Relaxed structures from a DFT study of the bcc Nb(110) / fcc Cu(111) junction

They can include metastable forms and reference structures, such as a clean host or a free molecule. Learned potentials proposed many of the starting structures, and made any amorphous part.

The stack (Cu70Nb50), relaxed in r2SCAN under constraints:
120
Lattice="8.6704 0 0 -2.3663 8.9199 0 0 0 33" pbc="T T F"
Nb 1.616 0.446 6.5
Nb 4.847 1.338 6.5
Nb -0.592 2.23 6.5
Nb 2.64 3.122 6.5
Nb 5.872 4.014 6.5
Nb 0.433 4.906 6.5
Nb 3.664 5.798 6.5
Nb -1.775 6.69 6.5
Nb 1.457 7.582 6.5
Nb 4.688 8.474 6.5
Nb 0 0 8.84
Nb 3.232 0.892 8.84
Nb 6.463 1.784 8.84
Nb 1.024 2.676 8.84
Nb 4.256 3.568 8.84
Nb -1.183 4.46 8.84
Nb 2.048 5.352 8.84
Nb 5.28 6.244 8.84
Nb -0.159 7.136 8.84
Nb 3.073 8.028 8.84
Nb 1.616 0.443 11.169
Nb 4.847 1.346 11.169
Nb -0.591 2.234 11.173
Nb 2.639 3.135 11.178
Nb 5.872 4.022 11.182
Nb 0.435 4.905 11.18
Nb 3.665 5.801 11.182
Nb -1.771 6.675 11.176
Nb 1.458 7.578 11.175
Nb 4.691 8.466 11.168
Nb 3.235 0.903 13.477
Nb 6.456 1.79 13.478
Nb 1.023 2.671 13.495
Nb 4.248 3.595 13.508
Nb 7.49 4.442 13.521
Nb 2.045 5.368 13.514
Nb 5.289 6.234 13.514
Nb -0.154 7.124 13.496
Nb 3.086 8.036 13.486
Nb -2.361 8.901 13.475
Nb 1.617 0.435 15.783
Nb 4.848 1.347 15.766
Nb 8.051 2.175 15.791
Nb 2.635 3.122 15.798
Nb 0.474 4.89 15.831
Nb -1.694 6.684 15.803
Nb 1.449 7.629 15.812
Nb 4.745 8.482 15.769
Nb 5.807 3.985 15.852
Nb 3.616 5.853 15.86
Cu 8.457 0.326 18.011
Cu 6.303 1.622 18.001
Cu 3.975 0.346 18.101
Cu 1.877 1.686 18.133
Cu 4.098 2.892 18.064
Cu -0.451 7.913 18.081
Cu 3.716 7.953 18.098
Cu -0.271 2.983 18.216
Cu 1.83 4.182 18.164
Cu -0.498 5.486 18.204
Cu 1.723 6.58 18.203
Cu 5.906 6.73 18.155
Cu 3.976 5.323 18.34
Cu 6.203 4.162 18.354
Cu 6.939 0.346 20.14
Cu 2.584 0.361 20.204
Cu 0.408 1.622 20.211
Cu 4.757 1.62 20.168
Cu 2.559 2.913 20.224
Cu -1.916 8.014 20.186
Cu 2.395 8.01 20.226
Cu 6.902 2.865 20.281
Cu 4.697 4.141 20.335
Cu 0.342 4.215 20.273
Cu 2.476 5.45 20.311
Cu 6.794 5.502 20.309
Cu 0.273 6.748 20.257
Cu 4.586 6.754 20.277
Cu 1.14 0.388 22.293
Cu 5.481 0.387 22.275
Cu 7.619 1.642 22.303
Cu 3.284 1.657 22.284
Cu 1.078 2.929 22.298
Cu 5.42 2.911 22.327
Cu 3.209 4.201 22.335
Cu 7.545 4.207 22.322
Cu 1.009 5.492 22.332
Cu 5.345 5.492 22.338
Cu -1.179 6.777 22.321
Cu 3.151 6.771 22.329
Cu 0.964 8.044 22.309
Cu 5.304 8.044 22.292
Cu 4.015 0.418 24.37
Cu 8.35 0.418 24.37
Cu 1.819 1.692 24.37
Cu 6.154 1.692 24.37
Cu -0.377 2.967 24.37
Cu 3.958 2.967 24.37
Cu 1.762 4.241 24.37
Cu 6.097 4.241 24.37
Cu -0.434 5.515 24.37
Cu 3.901 5.515 24.37
Cu 1.705 6.789 24.37
Cu 6.04 6.789 24.37
Cu -0.491 8.064 24.37
Cu 3.844 8.064 24.37
Cu 2.547 0.444 26.436
Cu 6.882 0.444 26.436
Cu 0.351 1.719 26.436
Cu 4.686 1.719 26.436
Cu 2.49 2.993 26.436
Cu 6.825 2.993 26.436
Cu 0.294 4.267 26.436
Cu 4.629 4.267 26.436
Cu 2.433 5.541 26.436
Cu 6.768 5.541 26.436
Cu 0.237 6.816 26.436
Cu 4.572 6.816 26.436
Cu -1.959 8.09 26.436
Cu 2.376 8.09 26.436

The stack (Cu70Nb50), relaxed in r2SCAN under constraints:
120
Lattice="8.6704 0 0 -2.3663 8.9199 0 0 0 33" pbc="T T F"
Nb 1.616 0.446 6.5
Nb 4.847 1.338 6.5
Nb -0.592 2.23 6.5
Nb 2.64 3.122 6.5
Nb 5.872 4.014 6.5
Nb 0.433 4.906 6.5
Nb 3.664 5.798 6.5
Nb -1.775 6.69 6.5
Nb 1.457 7.582 6.5
Nb 4.688 8.474 6.5
Nb 0 0 8.84
Nb 3.232 0.892 8.84
Nb 6.463 1.784 8.84
Nb 1.024 2.676 8.84
Nb 4.256 3.568 8.84
Nb -1.183 4.46 8.84
Nb 2.048 5.352 8.84
Nb 5.28 6.244 8.84
Nb -0.159 7.136 8.84
Nb 3.073 8.028 8.84
Nb 1.614 0.456 11.18
Nb 4.848 1.342 11.184
Nb -0.59 2.222 11.18
Nb 2.64 3.121 11.179
Nb 5.875 3.998 11.173
Nb 0.433 4.902 11.172
Nb 3.665 5.796 11.166
Nb -1.775 6.689 11.17
Nb 1.455 7.595 11.173
Nb 4.689 8.478 11.178
Nb 3.225 0.92 13.518
Nb 6.467 1.761 13.523
Nb 1.021 2.685 13.51
Nb 4.266 3.56 13.5
Nb -1.179 4.443 13.486
Nb 2.057 5.364 13.478
Nb 5.279 6.229 13.473
Nb -0.159 7.146 13.482
Nb 3.063 8.04 13.49
Nb 6.305 8.909 13.507
Nb 1.611 0.448 15.815
Nb -0.551 2.218 15.826
Nb 2.617 3.189 15.842
Nb 5.937 4.01 15.781
Nb 0.43 4.937 15.799
Nb 3.689 5.801 15.763
Nb 6.895 6.658 15.786
Nb 1.437 7.589 15.772
Nb 4.661 8.408 15.815
Nb 4.803 1.34 15.875
Cu 5.009 6.419 18.01
Cu 2.837 7.703 18.024
Cu 2.965 0.044 18.108
Cu 4.763 3.868 18.093
Cu 2.604 5.135 18.067
Cu 7.13 5.09 18.058
Cu 0.508 6.468 18.093
Cu 0.654 1.341 18.188
Cu 7.004 2.636 18.172
Cu 0.594 3.747 18.159
Cu -1.61 7.802 18.153
Cu 7.246 0.143 18.28
Cu 2.808 2.462 18.305
Cu 5.039 1.288 18.398
Cu 3.448 6.421 20.141
Cu 1.421 0.083 20.246
Cu -0.858 3.907 20.231
Cu 3.454 3.91 20.242
Cu 1.269 5.172 20.203
Cu 5.627 5.165 20.159
Cu -0.909 6.443 20.196
Cu 1.263 7.704 20.19
Cu 5.584 7.698 20.232
Cu 5.766 0.024 20.319
Cu 3.547 1.316 20.348
Cu 7.87 1.388 20.293
Cu 1.336 2.622 20.3
Cu 5.657 2.665 20.303
Cu 4.278 0.076 22.337
Cu 8.609 0.092 22.308
Cu 2.069 1.37 22.34
Cu 6.408 1.375 22.332
Cu -0.125 2.661 22.332
Cu 4.21 2.659 22.337
Cu 2.02 3.935 22.318
Cu 6.36 3.939 22.312
Cu -0.167 5.204 22.299
Cu 4.172 5.2 22.28
Cu 1.981 6.465 22.276
Cu 6.312 6.463 22.292
Cu -0.221 7.737 22.289
Cu 4.118 7.718 22.316
Cu 2.821 0.129 24.371
Cu 7.156 0.129 24.371
Cu 0.625 1.403 24.371
Cu 4.96 1.403 24.371
Cu 2.764 2.677 24.371
Cu 7.099 2.677 24.371
Cu 0.568 3.951 24.371
Cu 4.903 3.951 24.371
Cu 2.707 5.226 24.371
Cu 7.042 5.226 24.371
Cu 0.511 6.5 24.371
Cu 4.846 6.5 24.371
Cu -1.685 7.774 24.371
Cu 2.65 7.774 24.371
Cu 1.353 0.155 26.437
Cu 5.688 0.155 26.437
Cu 3.492 1.429 26.437
Cu 7.827 1.429 26.437
Cu 1.296 2.703 26.437
Cu 5.631 2.703 26.437
Cu -0.9 3.978 26.437
Cu 3.435 3.978 26.437
Cu 1.239 5.252 26.437
Cu 5.575 5.252 26.437
Cu -0.957 6.526 26.437
Cu 3.379 6.526 26.437
Cu 1.183 7.8 26.437
Cu 5.518 7.8 26.437

The stack (Cu70Nb50), relaxed in r2SCAN under constraints:
120
Lattice="8.6704 0 0 -2.3663 8.9199 0 0 0 33" pbc="T T F"
Nb 1.616 0.446 6.5
Nb 4.847 1.338 6.5
Nb -0.592 2.23 6.5
Nb 2.64 3.122 6.5
Nb 5.872 4.014 6.5
Nb 0.433 4.906 6.5
Nb 3.664 5.798 6.5
Nb -1.775 6.69 6.5
Nb 1.457 7.582 6.5
Nb 4.688 8.474 6.5
Nb 0 0 8.84
Nb 3.232 0.892 8.84
Nb 6.463 1.784 8.84
Nb 1.024 2.676 8.84
Nb 4.256 3.568 8.84
Nb -1.183 4.46 8.84
Nb 2.048 5.352 8.84
Nb 5.28 6.244 8.84
Nb -0.159 7.136 8.84
Nb 3.073 8.028 8.84
Nb 1.616 0.436 11.177
Nb 4.847 1.332 11.172
Nb 8.078 2.223 11.168
Nb 2.639 3.126 11.17
Nb 5.868 4.021 11.168
Nb 0.432 4.912 11.175
Nb 3.661 5.813 11.178
Nb -1.773 6.687 11.181
Nb 1.455 7.585 11.181
Nb 4.69 8.464 11.181
Nb 3.235 0.901 13.496
Nb 6.467 1.773 13.476
Nb 1.021 2.669 13.478
Nb 4.248 3.585 13.476
Nb 7.475 4.449 13.488
Nb 2.043 5.369 13.499
Nb 5.274 6.245 13.518
Nb -0.154 7.129 13.512
Nb 3.074 8.041 13.523
Nb -2.358 8.895 13.505
Nb 1.61 0.46 15.805
Nb 4.884 1.38 15.789
Nb 8.07 2.217 15.768
Nb 2.64 3.135 15.784
Nb 5.808 3.989 15.773
Nb 0.445 4.867 15.806
Nb 3.574 5.8 15.818
Nb -1.709 6.641 15.841
Nb 1.403 7.613 15.843
Nb 4.777 8.494 15.837
Cu 6.541 1.975 17.999
Cu 4.389 3.267 18.009
Cu 0.051 0.696 18.069
Cu 2.253 1.917 18.144
Cu 0.157 3.26 18.116
Cu 2.237 4.588 18.074
Cu 6.703 4.564 18.133
Cu 4.371 0.61 18.207
Cu 4.497 5.776 18.214
Cu 0.022 5.909 18.178
Cu 2.223 7.008 18.244
Cu -0.086 8.307 18.176
Cu 6.41 7.174 18.288
Cu 4.182 8.343 18.306
Cu 7.324 0.754 20.227
Cu 0.8 2.003 20.215
Cu 5.132 2.004 20.173
Cu 2.947 3.279 20.178
Cu 7.293 3.259 20.186
Cu 5.116 4.512 20.223
Cu 0.754 4.564 20.211
Cu 2.977 0.731 20.271
Cu -1.449 5.84 20.263
Cu 2.915 5.796 20.268
Cu 0.692 7.11 20.279
Cu 5.007 7.106 20.325
Cu -1.518 8.41 20.275
Cu 2.798 8.376 20.327
Cu 1.527 0.77 22.323
Cu 5.868 0.771 22.31
Cu 3.678 2.039 22.292
Cu 8.011 2.037 22.298
Cu 1.483 3.307 22.288
Cu 5.822 3.295 22.29
Cu -0.717 4.571 22.296
Cu 3.625 4.564 22.303
Cu 1.418 5.846 22.311
Cu 5.754 5.839 22.321
Cu -0.785 7.13 22.321
Cu 3.549 7.122 22.342
Cu 1.348 8.408 22.341
Cu 5.69 8.415 22.326
Cu 0.073 0.787 24.37
Cu 4.408 0.787 24.37
Cu 2.212 2.062 24.37
Cu 6.547 2.062 24.37
Cu 0.016 3.336 24.37
Cu 4.351 3.336 24.37
Cu 2.155 4.61 24.37
Cu 6.49 4.61 24.37
Cu -0.041 5.884 24.37
Cu 4.294 5.884 24.37
Cu 2.098 7.159 24.37
Cu 6.434 7.159 24.37
Cu -0.098 8.433 24.37
Cu 4.238 8.433 24.37
Cu 2.94 0.813 26.436
Cu 7.275 0.813 26.436
Cu 0.744 2.088 26.436
Cu 5.079 2.088 26.436
Cu 2.883 3.362 26.436
Cu 7.219 3.362 26.436
Cu 0.687 4.636 26.436
Cu 5.023 4.636 26.436
Cu -1.509 5.911 26.436
Cu 2.827 5.911 26.436
Cu 0.631 7.185 26.436
Cu 4.966 7.185 26.436
Cu -1.565 8.459 26.436
Cu 2.77 8.459 26.436

The stack (Cu70Nb50), relaxed in r2SCAN under constraints:
120
Lattice="8.6704 0 0 -2.3663 8.9199 0 0 0 33" pbc="T T F"
Nb 1.616 0.446 6.5
Nb 4.847 1.338 6.5
Nb -0.592 2.23 6.5
Nb 2.64 3.122 6.5
Nb 5.872 4.014 6.5
Nb 0.433 4.906 6.5
Nb 3.664 5.798 6.5
Nb -1.775 6.69 6.5
Nb 1.457 7.582 6.5
Nb 4.688 8.474 6.5
Nb 0 0 8.84
Nb 3.232 0.892 8.84
Nb 6.463 1.784 8.84
Nb 1.024 2.676 8.84
Nb 4.256 3.568 8.84
Nb -1.183 4.46 8.84
Nb 2.048 5.352 8.84
Nb 5.28 6.244 8.84
Nb -0.159 7.136 8.84
Nb 3.073 8.028 8.84
Nb 1.617 0.44 11.173
Nb 4.849 1.336 11.167
Nb -0.591 2.228 11.169
Nb 2.639 3.134 11.173
Nb 5.872 4.021 11.176
Nb 0.432 4.915 11.179
Nb 3.665 5.806 11.183
Nb -1.772 6.682 11.18
Nb 1.457 7.581 11.18
Nb 4.692 8.459 11.174
Nb 3.242 0.905 13.481
Nb 6.465 1.772 13.472
Nb 1.024 2.681 13.481
Nb 4.248 3.585 13.487
Nb 7.487 4.448 13.505
Nb 2.044 5.378 13.514
Nb 5.284 6.228 13.524
Nb -0.158 7.139 13.509
Nb 3.085 8.027 13.506
Nb -2.358 8.9 13.489
Nb 1.616 0.472 15.798
Nb 4.884 1.353 15.767
Nb 8.074 2.2 15.78
Nb 2.633 3.131 15.775
Nb 5.823 3.96 15.806
Nb 0.447 4.896 15.816
Nb -1.707 6.671 15.831
Nb 1.423 7.644 15.841
Nb 4.775 8.479 15.79
Nb 3.593 5.806 15.863
Cu 8.446 0.612 18.046
Cu 6.309 1.929 17.997
Cu 4.14 3.211 18.014
Cu 3.959 0.621 18.105
Cu 1.866 1.951 18.114
Cu 1.923 4.489 18.099
Cu -0.435 8.192 18.148
Cu 3.751 8.293 18.144
Cu -0.244 3.285 18.154
Cu -0.368 5.791 18.193
Cu 5.987 7.08 18.205
Cu 6.262 4.547 18.255
Cu 1.807 6.899 18.282
Cu 4.057 5.702 18.357
Cu 4.783 1.933 20.15
Cu 2.609 0.679 20.223
Cu 6.966 0.674 20.168
Cu 0.432 1.946 20.205
Cu 2.6 3.216 20.196
Cu 6.93 3.2 20.228
Cu -1.879 8.337 20.235
Cu 4.752 4.45 20.302
Cu 0.401 4.511 20.25
Cu 2.539 5.746 20.325
Cu 6.855 5.809 20.296
Cu 0.323 7.054 20.29
Cu 4.637 7.083 20.311
Cu 2.432 8.335 20.264
Cu 4.097 0.662 22.304
Cu 8.432 0.657 22.3
Cu 1.903 1.926 22.297
Cu 6.24 1.92 22.288
Cu -0.284 3.193 22.305
Cu 4.051 3.179 22.309
Cu 1.862 4.453 22.327
Cu 6.205 4.463 22.327
Cu -0.331 5.743 22.333
Cu 4.008 5.739 22.342
Cu 1.802 7.024 22.337
Cu 6.135 7.033 22.336
Cu -0.404 8.305 22.321
Cu 3.929 8.315 22.324
Cu 1.233 0.618 24.375
Cu 5.568 0.618 24.375
Cu 3.372 1.892 24.375
Cu 7.707 1.892 24.375
Cu 1.176 3.166 24.375
Cu 5.511 3.166 24.375
Cu -1.02 4.44 24.375
Cu 3.315 4.44 24.375
Cu 1.119 5.715 24.375
Cu 5.454 5.715 24.375
Cu -1.077 6.989 24.375
Cu 3.258 6.989 24.375
Cu 1.062 8.263 24.375
Cu 5.398 8.263 24.375
Cu 2.701 0.591 26.441
Cu 7.036 0.591 26.441
Cu 0.505 1.866 26.441
Cu 4.84 1.866 26.441
Cu 2.644 3.14 26.441
Cu 6.979 3.14 26.441
Cu 0.448 4.414 26.441
Cu 4.783 4.414 26.441
Cu 2.587 5.688 26.441
Cu 6.922 5.688 26.441
Cu 0.391 6.963 26.441
Cu 4.726 6.963 26.441
Cu -1.805 8.237 26.441
Cu 2.53 8.237 26.441

The stack (Cu69Nb50), relaxed in r2SCAN under constraints:
119
Lattice="8.6704 0 0 -2.3663 8.9199 0 0 0 33" pbc="T T F"
Nb 1.616 0.446 6.5
Nb 4.847 1.338 6.5
Nb -0.592 2.23 6.5
Nb 2.64 3.122 6.5
Nb 5.872 4.014 6.5
Nb 0.433 4.906 6.5
Nb 3.664 5.798 6.5
Nb -1.775 6.69 6.5
Nb 1.457 7.582 6.5
Nb 4.688 8.474 6.5
Nb 0 0 8.84
Nb 3.232 0.892 8.84
Nb 6.463 1.784 8.84
Nb 1.024 2.676 8.84
Nb 4.256 3.568 8.84
Nb -1.183 4.46 8.84
Nb 2.048 5.352 8.84
Nb 5.28 6.244 8.84
Nb -0.159 7.136 8.84
Nb 3.073 8.028 8.84
Nb 1.61 0.457 11.171
Nb 4.848 1.34 11.195
Nb -0.587 2.222 11.171
Nb 2.644 3.107 11.182
Nb 5.877 3.989 11.18
Nb 0.439 4.904 11.166
Nb 3.664 5.796 11.152
Nb 6.889 6.691 11.165
Nb 1.452 7.608 11.181
Nb 4.685 8.489 11.18
Nb 0.012 0.002 13.491
Nb 1.016 2.678 13.495
Nb 4.269 3.545 13.499
Nb -1.174 4.442 13.468
Nb 2.058 5.365 13.458
Nb 5.271 6.228 13.456
Nb -0.164 7.157 13.465
Nb 3.061 8.048 13.495
Nb 3.244 0.93 13.554
Nb 6.455 1.75 13.551
Nb 3.67 5.792 15.738
Nb 1.418 7.596 15.746
Nb 1.627 0.466 15.817
Nb 8.077 2.216 15.811
Nb 2.638 3.189 15.805
Nb 5.919 4.004 15.752
Nb 0.428 4.944 15.765
Nb -1.766 6.659 15.757
Nb 4.688 8.402 15.783
Nb 4.854 1.343 16.083
Cu 4.602 3.933 18.004
Cu 6.984 5.107 18.026
Cu 2.427 5.165 17.987
Cu 0.35 6.54 18.02
Cu 4.91 6.482 17.98
Cu 2.738 7.716 17.986
Cu 2.976 0.126 18.081
Cu 6.756 2.614 18.077
Cu 0.404 3.764 18.114
Cu -1.74 7.876 18.088
Cu 7.046 0.227 18.193
Cu 0.513 1.362 18.154
Cu 2.649 2.506 18.247
Cu 5.532 0.129 20.124
Cu 5.438 2.67 20.133
Cu 1.072 5.205 20.123
Cu 5.438 5.194 20.093
Cu -1.104 6.478 20.12
Cu 3.266 6.466 20.076
Cu 1.084 7.73 20.13
Cu 5.391 7.767 20.143
Cu 1.265 0.113 20.184
Cu 3.379 1.362 20.238
Cu 7.686 1.424 20.208
Cu 1.16 2.654 20.236
Cu 7.609 3.914 20.154
Cu 3.271 3.957 20.154
Cu 4.087 0.116 22.231
Cu 8.421 0.133 22.224
Cu 6.206 1.415 22.214
Cu 4.02 2.698 22.232
Cu 1.828 3.975 22.234
Cu 6.156 3.965 22.212
Cu -0.37 5.234 22.21
Cu 3.974 5.245 22.201
Cu 1.784 6.497 22.199
Cu 6.107 6.506 22.203
Cu -0.416 7.764 22.214
Cu 3.911 7.781 22.197
Cu 1.885 1.406 22.258
Cu -0.316 2.694 22.251
Cu 2.621 0.166 24.279
Cu 6.956 0.166 24.279
Cu 0.425 1.44 24.279
Cu 4.76 1.44 24.279
Cu 2.564 2.715 24.279
Cu 6.9 2.715 24.279
Cu 0.368 3.989 24.279
Cu 4.704 3.989 24.279
Cu 2.508 5.263 24.279
Cu 6.843 5.263 24.279
Cu 0.312 6.537 24.279
Cu 4.647 6.537 24.279
Cu -1.884 7.812 24.279
Cu 2.451 7.812 24.279
Cu 1.153 0.192 26.345
Cu 5.489 0.192 26.345
Cu 3.293 1.466 26.345
Cu 7.628 1.466 26.345
Cu 1.097 2.741 26.345
Cu 5.432 2.741 26.345
Cu 3.236 4.015 26.345
Cu 7.571 4.015 26.345
Cu 1.04 5.289 26.345
Cu 5.375 5.289 26.345
Cu -1.156 6.564 26.345
Cu 3.179 6.564 26.345
Cu 0.983 7.838 26.345
Cu 5.318 7.838 26.345

The stack (Cu69Nb50), relaxed in r2SCAN under constraints:
119
Lattice="8.6704 0 0 -2.3663 8.9199 0 0 0 33" pbc="T T F"
Nb 1.616 0.446 6.5
Nb 4.847 1.338 6.5
Nb -0.592 2.23 6.5
Nb 2.64 3.122 6.5
Nb 5.872 4.014 6.5
Nb 0.433 4.906 6.5
Nb 3.664 5.798 6.5
Nb -1.775 6.69 6.5
Nb 1.457 7.582 6.5
Nb 4.688 8.474 6.5
Nb 0 0 8.84
Nb 3.232 0.892 8.84
Nb 6.463 1.784 8.84
Nb 1.024 2.676 8.84
Nb 4.256 3.568 8.84
Nb -1.183 4.46 8.84
Nb 2.048 5.352 8.84
Nb 5.28 6.244 8.84
Nb -0.159 7.136 8.84
Nb 3.073 8.028 8.84
Nb 1.613 0.461 11.18
Nb 4.842 1.349 11.171
Nb -0.59 2.232 11.195
Nb 2.645 3.114 11.171
Nb 5.876 3.999 11.182
Nb 0.438 4.88 11.181
Nb 3.671 5.796 11.167
Nb -1.775 6.688 11.152
Nb 1.451 7.583 11.166
Nb 4.683 8.5 11.181
Nb 8.658 0.019 13.496
Nb 3.243 0.894 13.491
Nb 4.248 3.571 13.495
Nb -1.17 4.437 13.499
Nb 2.058 5.334 13.468
Nb 5.29 6.258 13.458
Nb -0.168 7.119 13.456
Nb 3.067 8.049 13.466
Nb 6.475 1.822 13.554
Nb 1.015 2.64 13.551
Nb -1.769 6.683 15.74
Nb 4.649 8.488 15.747
Nb 1.615 0.373 15.783
Nb 4.858 1.359 15.818
Nb 2.637 3.106 15.811
Nb 5.868 4.082 15.802
Nb 0.48 4.894 15.752
Nb 3.658 5.836 15.764
Nb 1.465 7.551 15.757
Nb -0.585 2.234 16.082
Cu -0.839 4.829 18.002
Cu 1.54 6.004 18.025
Cu 5.655 6.06 17.985
Cu -0.532 7.379 17.98
Cu 3.579 7.435 18.019
Cu 5.97 8.613 17.985
Cu 6.208 1.021 18.08
Cu 1.316 3.512 18.077
Cu 3.63 4.66 18.11
Cu 1.49 8.772 18.087
Cu 1.608 1.126 18.191
Cu 3.746 2.258 18.151
Cu 5.881 3.401 18.241
Cu 0.094 1.024 20.128
Cu 0.002 3.565 20.14
Cu -0.008 6.088 20.094
Cu 4.296 6.105 20.124
Cu 2.118 7.377 20.123
Cu 6.489 7.36 20.078
Cu 4.307 8.629 20.134
Cu -0.056 8.662 20.147
Cu 4.491 1.012 20.188
Cu 2.249 2.322 20.213
Cu 6.606 2.262 20.24
Cu 4.391 3.557 20.232
Cu 2.167 4.815 20.156
Cu 6.5 4.852 20.155
Cu 1.577 0.977 22.224
Cu 5.925 0.963 22.248
Cu 8.067 2.251 22.235
Cu 1.51 3.539 22.24
Cu 5.861 3.537 22.249
Cu -0.682 4.813 22.218
Cu 3.648 4.815 22.234
Cu 1.454 6.085 22.214
Cu 5.789 6.09 22.211
Cu -0.736 7.345 22.204
Cu 3.595 7.353 22.213
Cu 1.405 8.623 22.222
Cu 5.751 8.617 22.206
Cu 3.72 2.249 22.254
Cu 3.033 0.95 24.285
Cu 7.368 0.95 24.285
Cu 0.837 2.224 24.285
Cu 5.172 2.224 24.285
Cu 2.976 3.499 24.285
Cu 7.311 3.499 24.285
Cu 0.78 4.773 24.285
Cu 5.115 4.773 24.285
Cu -1.416 6.047 24.285
Cu 2.919 6.047 24.285
Cu 0.723 7.322 24.285
Cu 5.058 7.322 24.285
Cu -1.473 8.596 24.285
Cu 2.862 8.596 24.285
Cu 0.165 0.924 26.35
Cu 4.501 0.924 26.35
Cu 2.305 2.198 26.35
Cu 6.64 2.198 26.35
Cu 0.109 3.473 26.35
Cu 4.444 3.473 26.35
Cu 2.248 4.747 26.35
Cu 6.583 4.747 26.35
Cu 0.052 6.021 26.35
Cu 4.387 6.021 26.35
Cu 2.191 7.295 26.35
Cu 6.526 7.295 26.35
Cu -0.005 8.57 26.35
Cu 4.33 8.57 26.35

The stack (Cu68Nb50), relaxed in r2SCAN under constraints:
118
Lattice="8.6704 0 0 -2.3663 8.9199 0 0 0 33" pbc="T T F"
Nb 1.616 0.446 6.5
Nb 4.847 1.338 6.5
Nb -0.592 2.23 6.5
Nb 2.64 3.122 6.5
Nb 5.872 4.014 6.5
Nb 0.433 4.906 6.5
Nb 3.664 5.798 6.5
Nb -1.775 6.69 6.5
Nb 1.457 7.582 6.5
Nb 4.688 8.474 6.5
Nb 0 0 8.84
Nb 3.232 0.892 8.84
Nb 6.463 1.784 8.84
Nb 1.024 2.676 8.84
Nb 4.256 3.568 8.84
Nb -1.183 4.46 8.84
Nb 2.048 5.352 8.84
Nb 5.28 6.244 8.84
Nb -0.159 7.136 8.84
Nb 3.073 8.028 8.84
Nb 1.619 0.423 11.195
Nb 4.856 1.32 11.171
Nb -0.579 2.21 11.178
Nb 2.64 3.1 11.165
Nb 5.87 4.013 11.153
Nb 0.43 4.925 11.166
Nb 3.649 5.816 11.176
Nb 6.884 6.709 11.17
Nb 1.452 7.605 11.195
Nb 4.687 8.475 11.167
Nb 4.244 3.551 13.44
Nb -1.181 4.472 13.439
Nb 0 0.003 13.544
Nb 3.221 0.847 13.549
Nb 6.467 1.767 13.47
Nb 1.038 2.655 13.476
Nb 2.025 5.365 13.473
Nb 5.269 6.261 13.466
Nb 3.068 8.027 13.544
Nb -0.153 7.177 13.551
Nb 2.636 3.079 15.72
Nb 5.864 4.014 15.73
Nb 0.428 4.928 15.709
Nb 3.629 5.737 15.734
Nb 4.863 1.372 15.759
Nb -0.576 2.282 15.753
Nb 6.867 6.657 15.751
Nb 4.686 8.479 15.831
Nb 1.555 0.413 16.049
Nb 1.51 7.622 16.046
Cu 1.315 2.759 17.949
Cu 3.8 3.979 17.943
Cu -0.782 4.108 17.935
Cu 1.735 5.329 17.921
Cu -0.367 6.688 17.939
Cu 3.436 1.36 17.978
Cu 5.858 2.646 18.028
Cu 5.822 5.45 18.006
Cu 5.669 0.18 18.071
Cu 7.952 1.328 18.121
Cu 3.747 6.771 18.061
Cu 6.102 7.926 18.059
Cu 2.158 4.084 20.011
Cu 6.461 4.087 20.05
Cu -0.004 5.37 20.004
Cu 2.091 6.708 19.973
Cu -0.114 7.981 19.992
Cu 4.356 0.286 20.096
Cu 6.518 1.516 20.132
Cu 2.155 1.577 20.054
Cu -0.034 2.833 20.057
Cu 4.327 2.783 20.05
Cu 4.283 5.371 20.052
Cu 6.49 6.628 20.094
Cu 4.291 7.944 20.106
Cu 0.097 0.281 20.157
Cu 2.915 0.315 22.121
Cu 0.731 1.602 22.149
Cu 2.868 2.87 22.122
Cu 7.203 2.86 22.139
Cu 0.681 4.138 22.11
Cu 5.005 4.127 22.121
Cu 2.806 5.416 22.098
Cu 7.166 5.384 22.125
Cu 0.621 6.689 22.08
Cu 4.966 6.662 22.134
Cu -1.565 7.94 22.146
Cu 2.763 7.949 22.119
Cu 7.269 0.305 22.172
Cu 5.059 1.584 22.152
Cu 1.467 0.339 24.186
Cu 5.802 0.339 24.186
Cu 3.606 1.614 24.186
Cu 7.941 1.614 24.186
Cu 1.41 2.888 24.186
Cu 5.745 2.888 24.186
Cu -0.786 4.162 24.186
Cu 3.549 4.162 24.186
Cu 1.353 5.436 24.186
Cu 5.688 5.436 24.186
Cu -0.843 6.711 24.186
Cu 3.492 6.711 24.186
Cu 1.296 7.985 24.186
Cu 5.631 7.985 24.186
Cu -0.001 0.366 26.252
Cu 4.334 0.366 26.252
Cu 2.138 1.64 26.252
Cu 6.473 1.64 26.252
Cu -0.058 2.914 26.252
Cu 4.277 2.914 26.252
Cu 2.081 4.188 26.252
Cu 6.416 4.188 26.252
Cu -0.115 5.463 26.252
Cu 4.22 5.463 26.252
Cu 2.024 6.737 26.252
Cu 6.36 6.737 26.252
Cu -0.172 8.011 26.252
Cu 4.164 8.011 26.252
